Relaxed point defects in ZrScAu4 (P4/mmm)

Each is one defect in a periodic cell, named by the atoms that it adds and removes. Nearby atoms may have rearranged, and its site needn't be the most stable one. Unless it was free, the lattice is the bulk crystal's, which may come from another functional.

One Zr vacancy (Au32Sc8Zr7), relaxed in r2SCAN:
47
Lattice="-7.1298 -7.1298 0 0 7.1298 8.7437 -14.2595 14.2595 17.4875" pbc="T T T"
Zr -3.565 -3.565 0
Au -7.13 -3.585 2.939
Au -3.545 0 2.939
Sc -8.905 -1.776 4.381
Sc -5.354 -1.776 4.381
Sc -5.354 1.776 4.381
Au -7.13 0 5.822
Au -3.565 3.565 5.793
Au -8.906 1.776 7.311
Au -5.353 1.776 7.311
Au -5.349 5.349 7.294
Au -1.776 5.353 7.311
Zr -7.13 3.486 8.744
Zr -10.695 3.565 8.744
Zr -7.13 7.13 8.744
Zr -3.486 7.13 8.744
Au -12.478 1.781 10.193
Au -8.906 1.776 10.177
Au -8.911 5.349 10.193
Au -5.349 5.349 10.193
Au -14.26 3.585 11.683
Au -10.695 3.565 11.695
Au -10.715 7.13 11.683
Au -7.13 7.13 11.68
Sc -12.484 5.354 13.107
Sc -8.905 8.905 13.125
Au -10.674 7.13 14.548
Au -10.695 10.695 14.537
Au -7.13 10.674 14.548
Au -14.26 7.13 14.551
Au -16.041 8.911 16.038
Au -12.478 8.911 16.038
Au -8.911 12.478 16.038
Au -12.483 12.483 16.055
Zr -14.26 10.774 17.487
Zr -10.774 14.26 17.487
Au -19.613 8.906 18.92
Au -16.041 8.911 18.937
Au -16.036 12.483 18.92
Au -12.483 12.483 18.92
Au -17.824 10.695 20.438
Au -14.26 14.26 20.409
Sc -16.035 12.484 21.85
Sc -16.035 16.035 21.85
Sc -12.484 16.035 21.85
Au -17.845 14.26 23.292
Au -14.26 17.845 23.292
